Relaxed structures from a DFT study of these cases:
- HfCl4 adsorbed on a full inhibitor layer of diethyl sulfide (bound by Et2S → C2H5S* + C2H5*; 2.5 per nm²) on bare Ru(0001)
- the reaction HfCl4 → HfCl3* + Cl* at a full inhibitor layer of diethyl sulfide (bound by Et2S → C2H5S* + C2H5*; 2.5 per nm²) on bare Ru(0001)
- the reaction [C2H5S]* + HfCl4 → Cl* + [C2H5S]HfCl3 at a full inhibitor layer of diethyl sulfide (bound by Et2S → C2H5S* + C2H5*; 2.5 per nm²) on bare Ru(0001)
- HfCl4 adsorbed on a full inhibitor layer of diethyl sulfide (bound by Et2S → C2H5S* + C2H5*; 2.5 per nm²), less one molecule per cell, on bare Ru(0001)
- the reaction HfCl4 → HfCl3* + Cl* at a full inhibitor layer of diethyl sulfide (bound by Et2S → C2H5S* + C2H5*; 2.5 per nm²), less one molecule per cell, on bare Ru(0001)

They can include metastable forms and reference structures, such as a clean host or a free molecule. Learned potentials proposed many of the starting structures, and made any amorphous part.

A slab (C16Cl4H40HfRu100S4), relaxed in r2SCAN+rVV10 with the first 50 atoms held:
165
Lattice="13.485 0 0 -6.7425 11.6784 0 0 0 27.5" pbc="T T F"
Ru 0 1.557 6
Ru 2.697 1.557 6
Ru 5.394 1.557 6
Ru 8.091 1.557 6
Ru 10.788 1.557 6
Ru -1.349 3.893 6
Ru 1.348 3.893 6
Ru 4.045 3.893 6
Ru 6.742 3.893 6
Ru 9.439 3.893 6
Ru -2.697 6.229 6
Ru 0 6.229 6
Ru 2.697 6.229 6
Ru 5.394 6.229 6
Ru 8.091 6.229 6
Ru -4.046 8.564 6
Ru -1.349 8.564 6
Ru 1.348 8.564 6
Ru 4.045 8.564 6
Ru 6.742 8.564 6
Ru -5.394 10.9 6
Ru -2.697 10.9 6
Ru 0 10.9 6
Ru 2.697 10.9 6
Ru 5.394 10.9 6
Ru 1.348 0.779 8.126
Ru 4.045 0.779 8.126
Ru 6.742 0.779 8.126
Ru 9.439 0.779 8.126
Ru 12.136 0.779 8.126
Ru 0 3.114 8.126
Ru 2.697 3.114 8.126
Ru 5.394 3.114 8.126
Ru 8.091 3.114 8.126
Ru 10.788 3.114 8.126
Ru -1.349 5.45 8.126
Ru 1.348 5.45 8.126
Ru 4.045 5.45 8.126
Ru 6.742 5.45 8.126
Ru 9.439 5.45 8.126
Ru -2.697 7.786 8.126
Ru 0 7.786 8.126
Ru 2.697 7.786 8.126
Ru 5.394 7.786 8.126
Ru 8.091 7.786 8.126
Ru -4.046 10.121 8.126
Ru -1.349 10.121 8.126
Ru 1.348 10.121 8.126
Ru 4.045 10.121 8.126
Ru 6.742 10.121 8.126
Ru 0.015 1.556 10.247
Ru 1.355 3.88 10.233
Ru 4.044 3.874 10.227
Ru 6.74 3.916 10.237
Ru 0.001 6.222 10.235
Ru 2.691 6.219 10.233
Ru 5.408 6.223 10.24
Ru 8.089 6.223 10.242
Ru -4.047 8.562 10.231
Ru 1.345 8.572 10.236
Ru 4.041 8.568 10.238
Ru 6.749 8.553 10.239
Ru -5.381 10.911 10.219
Ru 0.02 10.897 10.226
Ru 2.694 10.904 10.243
Ru 5.394 10.9 10.235
Ru 2.694 1.556 10.272
Ru 5.391 1.554 10.271
Ru 8.095 1.551 10.266
Ru 10.778 1.55 10.265
Ru -1.358 3.9 10.251
Ru 9.439 3.895 10.268
Ru -2.706 6.223 10.252
Ru -1.354 8.556 10.259
Ru -2.707 10.904 10.262
Ru 6.766 0.743 12.287
Ru 1.366 0.769 12.325
Ru 12.159 0.763 12.302
Ru 0.01 3.077 12.329
Ru 5.391 3.138 12.297
Ru 8.065 3.126 12.284
Ru 10.82 3.115 12.312
Ru 2.689 3.157 12.305
Ru 1.349 5.421 12.316
Ru 3.998 5.431 12.316
Ru -1.346 5.464 12.31
Ru -2.712 7.787 12.317
Ru 0.019 7.784 12.311
Ru 2.735 7.786 12.292
Ru 5.395 7.768 12.312
Ru 8.064 7.762 12.315
Ru -1.309 10.119 12.271
Ru 1.317 10.117 12.34
Ru 4.02 10.108 12.308
Ru 6.732 10.118 12.287
Ru -4.071 10.158 12.323
Ru 4.059 0.769 12.386
Ru 9.405 0.808 12.372
Ru 6.741 5.393 12.351
Ru 9.474 5.417 12.365
S -4.097 8.608 14.002
S 5.408 10.753 14.044
C 6.581 4.077 14.066
S 0.04 6.203 14.053
S 4.033 7.022 14.077
H -1.007 10.276 14.099
C 0.119 10.557 14.065
H 5.758 3.274 14.167
H 7.504 3.456 14.232
H 0.09 11.66 14.265
Cl -1.348 2.837 14.354
C 9.488 5.259 14.521
C 9.423 0.818 14.553
Hf 2.417 2.005 14.646
H 9.233 4.223 14.745
H 8.601 5.861 14.711
H 2.592 11.421 14.697
H 10.454 1.076 14.778
Cl 4.378 0.677 14.912
H -2.489 6.663 15.215
H 7.455 1.513 15.297
C 6.37 4.902 15.346
H 6.803 5.9 15.281
H 0.435 8.822 15.283
C 0.574 9.898 15.369
C 8.522 1.546 15.536
H -2.074 4.971 15.453
H 5.303 5.015 15.516
C -2.895 5.682 15.461
H 3.446 8.76 15.54
H 8.801 2.597 15.639
H 2.3 7.434 15.649
H 1.626 10.092 15.574
C 3.358 7.683 15.67
H 5.625 9.045 15.665
H 0.01 4.639 15.823
H 1.53 5.513 15.754
C 0.45 5.637 15.779
C -4.243 8.659 15.841
C 5.703 10.13 15.754
H 6.737 10.401 15.95
H -5.085 9.324 16.033
H 8.972 7.643 16.13
Cl 0.869 1.06 16.181
Cl 3.175 3.695 16.15
H 6.803 4.394 16.215
H -2.106 8.575 16.154
H -0.009 10.265 16.222
H -2.8 10.196 16.286
H 8.63 1.1 16.534
H -3.277 5.721 16.493
C -2.971 9.142 16.5
H 3.73 10.556 16.572
H 11.672 0.145 16.834
C 4.783 10.744 16.786
C -0.001 6.51 16.928
C 4.051 7.171 16.912
H 5.128 7.345 16.879
H 0.457 7.499 16.905
H -1.081 6.629 16.96
H 3.882 6.105 17.053
H -3.049 9.019 17.583
H 3.651 7.699 17.783
H 5.013 10.324 17.769
H 0.311 6.024 17.857

A slab (C16Cl4H40HfRu100S4), relaxed in r2SCAN+rVV10 with the first 50 atoms held:
165
Lattice="13.485 0 0 -6.7425 11.6784 0 0 0 27.5" pbc="T T F"
Ru 0 1.557 6
Ru 2.697 1.557 6
Ru 5.394 1.557 6
Ru 8.091 1.557 6
Ru 10.788 1.557 6
Ru -1.349 3.893 6
Ru 1.348 3.893 6
Ru 4.045 3.893 6
Ru 6.742 3.893 6
Ru 9.439 3.893 6
Ru -2.697 6.229 6
Ru 0 6.229 6
Ru 2.697 6.229 6
Ru 5.394 6.229 6
Ru 8.091 6.229 6
Ru -4.046 8.564 6
Ru -1.349 8.564 6
Ru 1.348 8.564 6
Ru 4.045 8.564 6
Ru 6.742 8.564 6
Ru -5.394 10.9 6
Ru -2.697 10.9 6
Ru 0 10.9 6
Ru 2.697 10.9 6
Ru 5.394 10.9 6
Ru 1.348 0.779 8.126
Ru 4.045 0.779 8.126
Ru 6.742 0.779 8.126
Ru 9.439 0.779 8.126
Ru 12.136 0.779 8.126
Ru 0 3.114 8.126
Ru 2.697 3.114 8.126
Ru 5.394 3.114 8.126
Ru 8.091 3.114 8.126
Ru 10.788 3.114 8.126
Ru -1.349 5.45 8.126
Ru 1.348 5.45 8.126
Ru 4.045 5.45 8.126
Ru 6.742 5.45 8.126
Ru 9.439 5.45 8.126
Ru -2.697 7.786 8.126
Ru 0 7.786 8.126
Ru 2.697 7.786 8.126
Ru 5.394 7.786 8.126
Ru 8.091 7.786 8.126
Ru -4.046 10.121 8.126
Ru -1.349 10.121 8.126
Ru 1.348 10.121 8.126
Ru 4.045 10.121 8.126
Ru 6.742 10.121 8.126
Ru 0.015 1.555 10.248
Ru 1.355 3.88 10.234
Ru 4.043 3.874 10.227
Ru 6.739 3.915 10.237
Ru 0.002 6.221 10.235
Ru 2.691 6.219 10.232
Ru 5.408 6.223 10.239
Ru 8.09 6.223 10.243
Ru -4.048 8.561 10.231
Ru 1.345 8.572 10.237
Ru 4.041 8.568 10.238
Ru 6.75 8.552 10.239
Ru -5.381 10.911 10.217
Ru 0.021 10.898 10.226
Ru 2.693 10.903 10.242
Ru 5.394 10.901 10.235
Ru 10.778 1.549 10.266
Ru 2.693 1.555 10.27
Ru 5.391 1.554 10.272
Ru 8.094 1.552 10.267
Ru -1.359 3.899 10.25
Ru 9.438 3.895 10.268
Ru -2.704 6.223 10.252
Ru -1.353 8.556 10.258
Ru -2.707 10.904 10.262
Ru 6.766 0.742 12.287
Ru 1.369 0.767 12.324
Ru 12.16 0.764 12.305
Ru 0.011 3.076 12.33
Ru 5.387 3.136 12.298
Ru 8.066 3.127 12.285
Ru 10.819 3.115 12.31
Ru 2.69 3.156 12.303
Ru 1.351 5.42 12.315
Ru 3.996 5.433 12.316
Ru -1.344 5.462 12.309
Ru -2.71 7.787 12.316
Ru 0.019 7.783 12.311
Ru 2.737 7.785 12.29
Ru 5.395 7.768 12.311
Ru 8.064 7.762 12.317
Ru -1.308 10.119 12.27
Ru 1.316 10.117 12.34
Ru 4.02 10.108 12.308
Ru 6.733 10.118 12.285
Ru -4.072 10.157 12.321
Ru 4.059 0.768 12.387
Ru 9.404 0.807 12.372
Ru 6.741 5.394 12.351
Ru 9.475 5.416 12.364
S -4.09 8.61 14.002
S 5.411 10.752 14.044
C 6.583 4.069 14.056
S 0.045 6.199 14.054
S 4.035 7.026 14.078
H -1.008 10.277 14.099
C 0.118 10.557 14.067
H 5.757 3.265 14.159
H 7.506 3.445 14.222
H 0.091 11.66 14.265
Cl -1.351 2.835 14.352
C 9.487 5.26 14.521
C 9.424 0.814 14.553
Hf 2.412 2.011 14.646
H 9.224 4.227 14.745
H 8.605 5.871 14.709
H 2.59 11.418 14.696
H 10.456 1.069 14.781
Cl 4.368 0.673 14.91
H -2.485 6.657 15.215
H 7.456 1.516 15.293
C 6.375 4.885 15.341
H 6.827 5.875 15.289
H 0.431 8.823 15.29
H -2.074 4.963 15.449
C 0.57 9.9 15.373
C 8.523 1.546 15.534
H 5.308 5.016 15.497
C -2.893 5.677 15.46
H 3.438 8.772 15.532
H 8.805 2.596 15.638
H 2.281 7.454 15.622
H 1.621 10.094 15.582
H 1.541 5.5 15.747
C 3.341 7.695 15.66
H 5.619 9.041 15.662
H 0.021 4.623 15.815
C 0.461 5.622 15.775
C -4.208 8.678 15.843
C 5.706 10.125 15.754
H 6.743 10.386 15.95
H -5.025 9.369 16.044
H 8.981 7.671 16.143
H -2.067 8.536 16.121
Cl 0.858 1.077 16.183
Cl 3.188 3.682 16.164
H 6.786 4.36 16.21
H -0.016 10.267 16.225
H -2.716 10.173 16.267
H 8.627 1.1 16.533
H -3.273 5.715 16.493
C -2.911 9.125 16.482
H 3.736 10.567 16.57
H 11.691 0.139 16.847
C 4.791 10.74 16.79
C 0.012 6.49 16.928
C 4.01 7.177 16.912
H 5.088 7.348 16.899
H 0.463 7.482 16.904
H 3.837 6.111 17.045
H -1.069 6.602 16.966
H -2.975 9.002 17.566
H 3.596 7.701 17.779
H 5.014 10.309 17.77
H 0.332 6.004 17.855

A slab (C16H40Ru100S4), relaxed in r2SCAN+rVV10 with the first 50 atoms held:
160
Lattice="13.485 0 0 -6.7425 11.6784 0 0 0 25" pbc="T T F"
Ru 0 1.557 6
Ru 2.697 1.557 6
Ru 5.394 1.557 6
Ru 8.091 1.557 6
Ru 10.788 1.557 6
Ru -1.349 3.893 6
Ru 1.348 3.893 6
Ru 4.045 3.893 6
Ru 6.742 3.893 6
Ru 9.439 3.893 6
Ru -2.697 6.229 6
Ru 0 6.229 6
Ru 2.697 6.229 6
Ru 5.394 6.229 6
Ru 8.091 6.229 6
Ru -4.046 8.564 6
Ru -1.349 8.564 6
Ru 1.348 8.564 6
Ru 4.045 8.564 6
Ru 6.742 8.564 6
Ru -5.394 10.9 6
Ru -2.697 10.9 6
Ru 0 10.9 6
Ru 2.697 10.9 6
Ru 5.394 10.9 6
Ru 1.348 0.779 8.126
Ru 4.045 0.779 8.126
Ru 6.742 0.779 8.126
Ru 9.439 0.779 8.126
Ru 12.136 0.779 8.126
Ru 0 3.114 8.126
Ru 2.697 3.114 8.126
Ru 5.394 3.114 8.126
Ru 8.091 3.114 8.126
Ru 10.788 3.114 8.126
Ru -1.349 5.45 8.126
Ru 1.348 5.45 8.126
Ru 4.045 5.45 8.126
Ru 6.742 5.45 8.126
Ru 9.439 5.45 8.126
Ru -2.697 7.786 8.126
Ru 0 7.786 8.126
Ru 2.697 7.786 8.126
Ru 5.394 7.786 8.126
Ru 8.091 7.786 8.126
Ru -4.046 10.121 8.126
Ru -1.349 10.121 8.126
Ru 1.348 10.121 8.126
Ru 4.045 10.121 8.126
Ru 6.742 10.121 8.126
Ru 0.002 1.553 10.233
Ru 5.399 1.58 10.243
Ru 10.785 1.557 10.241
Ru -1.36 3.9 10.245
Ru 4.06 3.879 10.246
Ru 6.732 3.88 10.233
Ru -2.698 6.232 10.239
Ru 0.005 6.229 10.225
Ru 8.098 6.225 10.244
Ru -4.046 8.562 10.239
Ru -1.348 8.556 10.249
Ru 4.046 8.565 10.233
Ru -5.385 10.905 10.249
Ru -2.694 10.884 10.243
Ru -0.007 10.895 10.249
Ru 2.687 1.554 10.259
Ru 8.097 1.555 10.271
Ru 1.345 3.898 10.263
Ru 9.441 3.893 10.257
Ru 2.69 6.226 10.255
Ru 5.396 6.226 10.264
Ru 6.741 8.548 10.252
Ru 1.333 8.567 10.279
Ru 2.701 10.919 10.257
Ru 5.385 10.912 10.256
Ru 4.036 0.735 12.274
Ru 1.358 0.765 12.334
Ru 6.715 0.781 12.285
Ru 12.103 0.766 12.333
Ru -0.012 3.11 12.304
Ru 2.737 3.138 12.313
Ru 8.092 3.124 12.305
Ru 10.769 3.119 12.288
Ru -1.402 5.417 12.33
Ru 1.352 5.444 12.334
Ru 4.033 5.431 12.286
Ru 9.398 5.373 12.332
Ru 6.761 5.452 12.295
Ru -2.707 7.786 12.322
Ru 2.696 7.785 12.311
Ru 5.421 7.765 12.326
Ru 8.07 7.778 12.32
Ru -4.06 10.133 12.323
Ru 1.345 10.141 12.301
Ru 4.057 10.129 12.307
Ru 6.747 10.117 12.26
Ru -1.313 10.189 12.33
Ru 9.418 0.755 12.366
Ru 5.313 3.142 12.36
Ru -0.015 7.826 12.358
S 0.031 1.594 14.023
S -0.038 6.187 13.998
S 4.052 8.539 14.011
S -4.127 8.603 14.035
C 8.255 4.685 14.061
C -1.331 11.493 14.069
H 4.457 0.412 14.226
H 6.211 0.616 14.2
H 3.132 2.98 14.243
C 4.234 3.294 14.243
H 7.987 3.58 14.202
H 7.249 5.191 14.235
C 9.09 0.084 14.384
H 1.634 10.898 14.417
H 3.881 5.477 14.451
H 3.308 11.327 14.68
H 4.664 2.484 14.846
C 4.298 4.612 15.011
H 7.71 1.579 15.214
H 10.04 4.464 15.272
H 5.322 4.873 15.281
C 9.102 5.022 15.296
H 9.353 6.082 15.303
H 6.893 9.556 15.322
H -1.972 9.835 15.319
H -0.238 10.098 15.32
C -1.203 10.608 15.315
C 8.672 1.11 15.433
H 9.413 1.912 15.486
H 6.97 7.826 15.613
H 2.221 0.606 15.686
H 1.07 2.856 15.737
H 1.766 7.983 15.663
C 0.518 1.915 15.783
C -0.222 5.902 15.816
C 3.881 8.344 15.845
C -4.619 8.836 15.813
H 3.694 4.576 15.93
H -0.618 4.887 15.89
H -2.087 6.964 15.877
C 7.362 8.79 15.947
H 4.228 7.33 16.054
H -4.199 9.797 16.112
H 8.572 4.78 16.226
H 0.785 5.927 16.238
H 2.169 9.617 16.185
H -1.289 11.197 16.238
C 1.357 0.783 16.333
H -0.41 2.067 16.337
C 2.448 8.568 16.283
H 4.575 9.056 16.293
H 8.601 0.655 16.431
C -1.144 6.935 16.426
H -0.7 7.93 16.378
H -4.128 8.043 16.381
H -5.963 11.539 16.385
H 7.069 8.955 16.989
H 1.713 1.026 17.338
H 2.321 8.272 17.328
H -1.351 6.694 17.472

A slab (C14ClH35Ru100S3), relaxed in r2SCAN+rVV10 with the first 50 atoms held:
153
Lattice="13.485 0 0 -6.7425 11.6784 0 0 0 27.5" pbc="T T F"
Ru 0 1.557 6
Ru 2.697 1.557 6
Ru 5.394 1.557 6
Ru 8.091 1.557 6
Ru 10.788 1.557 6
Ru -1.349 3.893 6
Ru 1.348 3.893 6
Ru 4.045 3.893 6
Ru 6.742 3.893 6
Ru 9.439 3.893 6
Ru -2.697 6.229 6
Ru 0 6.229 6
Ru 2.697 6.229 6
Ru 5.394 6.229 6
Ru 8.091 6.229 6
Ru -4.046 8.564 6
Ru -1.349 8.564 6
Ru 1.348 8.564 6
Ru 4.045 8.564 6
Ru 6.742 8.564 6
Ru -5.394 10.9 6
Ru -2.697 10.9 6
Ru 0 10.9 6
Ru 2.697 10.9 6
Ru 5.394 10.9 6
Ru 1.348 0.779 8.126
Ru 4.045 0.779 8.126
Ru 6.742 0.779 8.126
Ru 9.439 0.779 8.126
Ru 12.136 0.779 8.126
Ru 0 3.114 8.126
Ru 2.697 3.114 8.126
Ru 5.394 3.114 8.126
Ru 8.091 3.114 8.126
Ru 10.788 3.114 8.126
Ru -1.349 5.45 8.126
Ru 1.348 5.45 8.126
Ru 4.045 5.45 8.126
Ru 6.742 5.45 8.126
Ru 9.439 5.45 8.126
Ru -2.697 7.786 8.126
Ru 0 7.786 8.126
Ru 2.697 7.786 8.126
Ru 5.394 7.786 8.126
Ru 8.091 7.786 8.126
Ru -4.046 10.121 8.126
Ru -1.349 10.121 8.126
Ru 1.348 10.121 8.126
Ru 4.045 10.121 8.126
Ru 6.742 10.121 8.126
Ru 5.393 1.576 10.239
Ru 10.782 1.555 10.231
Ru -1.353 3.9 10.247
Ru 6.726 3.881 10.244
Ru -2.7 6.23 10.23
Ru 0.004 6.225 10.226
Ru -4.046 8.565 10.233
Ru -1.351 8.56 10.24
Ru 4.048 8.561 10.233
Ru -5.392 10.91 10.247
Ru -0.008 10.896 10.247
Ru 5.391 10.905 10.249
Ru 0.005 1.551 10.253
Ru 2.689 1.563 10.258
Ru 8.098 1.56 10.265
Ru 1.354 3.893 10.27
Ru 4.052 3.875 10.255
Ru 9.442 3.895 10.256
Ru 2.689 6.225 10.27
Ru 5.395 6.224 10.263
Ru 8.102 6.229 10.253
Ru 1.337 8.567 10.272
Ru 6.743 8.554 10.256
Ru -2.697 10.889 10.251
Ru 2.704 10.922 10.25
Ru 1.358 0.767 12.298
Ru 4.027 0.763 12.293
Ru 6.721 0.776 12.281
Ru 12.148 0.775 12.304
Ru 0 3.071 12.3
Ru 2.678 3.106 12.296
Ru 8.099 3.126 12.301
Ru 10.805 3.094 12.303
Ru -1.402 5.446 12.308
Ru 1.359 5.433 12.349
Ru 4.025 5.409 12.304
Ru 9.401 5.383 12.328
Ru 6.77 5.46 12.29
Ru -2.708 7.794 12.317
Ru -0.016 7.824 12.34
Ru 2.685 7.786 12.316
Ru 5.424 7.765 12.328
Ru 8.068 7.785 12.328
Ru 1.35 10.137 12.294
Ru 4.063 10.127 12.3
Ru -4.066 10.153 12.328
Ru -1.313 10.195 12.329
Ru 6.75 10.158 12.272
Ru 9.412 0.74 12.356
Ru 5.344 3.148 12.364
S -0.062 6.223 13.984
S -4.09 8.609 14.024
S 4.06 8.568 13.998
C 8.323 4.691 14.074
C -1.266 11.498 14.075
H 6.27 0.628 14.196
H 8.071 3.582 14.202
H 4.528 0.407 14.27
Cl 12.134 2.316 14.279
H 7.324 5.186 14.263
C 9.162 0.122 14.405
H 3.684 5.17 14.402
C 4.978 3.374 14.476
H 1.765 10.9 14.486
H 4.209 2.637 14.743
H 3.417 11.434 14.67
H 5.902 3.059 14.977
C 4.543 4.743 14.982
H 5.345 5.484 14.974
H 10.135 4.462 15.249
H 7.722 1.543 15.26
C 9.197 5.019 15.293
H 9.448 6.081 15.311
H -1.79 9.769 15.288
H -0.075 10.118 15.253
C -1.063 10.58 15.289
C 8.727 1.155 15.438
H 9.411 2.007 15.434
H -5.479 10.698 15.563
H 6.353 9.011 15.692
H 5.486 10.546 15.662
C -0.066 6.281 15.822
C 4.223 8.804 15.818
H -3.771 11.005 15.831
H 1.224 8.001 15.924
C -4.299 8.912 15.851
H 4.137 4.699 16.004
H 2.072 6.456 15.999
H -0.129 5.241 16.148
H -0.989 6.8 16.091
H 3.33 9.352 16.128
C 5.503 9.551 16.113
C -4.605 10.368 16.126
H 8.684 4.766 16.229
H 8.384 8.242 16.165
H -1.152 11.134 16.232
C 1.175 6.986 16.324
H 4.204 7.804 16.256
H -3.369 8.582 16.318
H 8.74 0.729 16.451
H 5.648 9.657 17.191
H -4.798 10.515 17.193
H 1.173 7.036 17.416

A slab (C12Cl4H30HfRu100S3), relaxed in r2SCAN+rVV10 with the first 50 atoms held:
150
Lattice="13.485 0 0 -6.7425 11.6784 0 0 0 25" pbc="T T F"
Ru 0 1.557 6
Ru 2.697 1.557 6
Ru 5.394 1.557 6
Ru 8.091 1.557 6
Ru 10.788 1.557 6
Ru -1.349 3.893 6
Ru 1.348 3.893 6
Ru 4.045 3.893 6
Ru 6.742 3.893 6
Ru 9.439 3.893 6
Ru -2.697 6.229 6
Ru 0 6.229 6
Ru 2.697 6.229 6
Ru 5.394 6.229 6
Ru 8.091 6.229 6
Ru -4.046 8.564 6
Ru -1.349 8.564 6
Ru 1.348 8.564 6
Ru 4.045 8.564 6
Ru 6.742 8.564 6
Ru -5.394 10.9 6
Ru -2.697 10.9 6
Ru 0 10.9 6
Ru 2.697 10.9 6
Ru 5.394 10.9 6
Ru 1.348 0.779 8.126
Ru 4.045 0.779 8.126
Ru 6.742 0.779 8.126
Ru 9.439 0.779 8.126
Ru 12.136 0.779 8.126
Ru 0 3.114 8.126
Ru 2.697 3.114 8.126
Ru 5.394 3.114 8.126
Ru 8.091 3.114 8.126
Ru 10.788 3.114 8.126
Ru -1.349 5.45 8.126
Ru 1.348 5.45 8.126
Ru 4.045 5.45 8.126
Ru 6.742 5.45 8.126
Ru 9.439 5.45 8.126
Ru -2.697 7.786 8.126
Ru 0 7.786 8.126
Ru 2.697 7.786 8.126
Ru 5.394 7.786 8.126
Ru 8.091 7.786 8.126
Ru -4.046 10.121 8.126
Ru -1.349 10.121 8.126
Ru 1.348 10.121 8.126
Ru 4.045 10.121 8.126
Ru 6.742 10.121 8.126
Ru 8.099 1.548 10.237
Ru 0.001 1.553 10.237
Ru 5.411 1.561 10.234
Ru 1.349 3.905 10.241
Ru 4.064 3.886 10.246
Ru 2.683 6.231 10.248
Ru -4.058 8.57 10.212
Ru -1.344 8.564 10.236
Ru 4.045 8.561 10.236
Ru -5.378 10.904 10.249
Ru -2.695 10.905 10.237
Ru 2.693 10.897 10.237
Ru 10.778 1.545 10.269
Ru 2.697 1.555 10.25
Ru -1.351 3.893 10.261
Ru 6.74 3.883 10.263
Ru 9.439 3.906 10.26
Ru -2.697 6.224 10.27
Ru -0.008 6.234 10.269
Ru 5.397 6.24 10.258
Ru 8.098 6.225 10.273
Ru 1.348 8.562 10.256
Ru 6.737 8.554 10.26
Ru 0.013 10.913 10.252
Ru 5.383 10.906 10.258
Ru 1.374 0.763 12.321
Ru 4.068 0.802 12.308
Ru 12.108 0.75 12.327
Ru 0.02 3.109 12.303
Ru 2.688 3.13 12.264
Ru 8.094 3.066 12.311
Ru 10.772 3.117 12.281
Ru 5.361 3.202 12.341
Ru 1.361 5.444 12.281
Ru 4.026 5.399 12.309
Ru 6.752 5.475 12.294
Ru -2.676 7.809 12.255
Ru 2.681 7.772 12.306
Ru 5.412 7.783 12.337
Ru 8.112 7.815 12.335
Ru -4.037 10.11 12.333
Ru -1.343 10.11 12.271
Ru 6.753 10.12 12.263
Ru 1.327 10.162 12.283
Ru 4.029 10.168 12.335
Ru 6.653 0.774 12.352
Ru 9.382 0.819 12.372
Ru -1.303 5.413 12.368
Ru 9.432 5.447 12.377
Ru 0.014 7.813 12.364
S 0.032 1.542 14.004
S 3.986 8.586 14.006
C 5.505 0.718 14.203
H 4.375 0.961 14.199
C 8.946 1.844 14.225
H 8.24 2.754 14.224
C 4.843 4.233 14.199
H 4.042 5.059 14.214
S -4.395 8.802 14.252
H 6.616 5.527 14.484
H 10.818 2.978 14.554
H -1.523 10.26 14.568
H 5.89 1.603 14.726
H 4.303 3.452 14.749
H 8.335 1.113 14.767
Cl -0.974 5.037 14.804
Hf -2.32 7.136 14.755
Cl 0.07 8.03 14.806
Cl 9.312 5.47 14.883
C 6.005 4.77 15.021
C 10.156 2.248 15.054
H 7.283 10.143 15.076
C -1.105 11.154 15.064
H 10.77 1.372 15.268
H 6.69 3.978 15.324
H -0.063 10.924 15.291
H 1.715 3.391 15.539
H 2.196 10.33 15.515
H 6.643 7.779 15.613
C 7.978 9.463 15.58
H 2.452 1.785 15.684
C 0.3 1.79 15.812
C 3.548 8.68 15.805
H 5.665 5.297 15.922
H 2.787 7.911 15.945
H 9.868 2.733 15.993
H 3.825 10.811 15.992
H -1.656 11.237 16.009
H -0.527 2.419 16.145
C 1.65 2.429 16.053
C 3.046 10.063 16.148
H -4.852 10.04 16.239
H 0.212 0.8 16.265
C 7.274 8.339 16.307
H 4.452 8.408 16.35
H 7.995 7.654 16.754
Cl -2.546 8.012 16.991
H 1.799 2.596 17.123
H 6.65 8.745 17.108
H 2.724 10.096 17.192
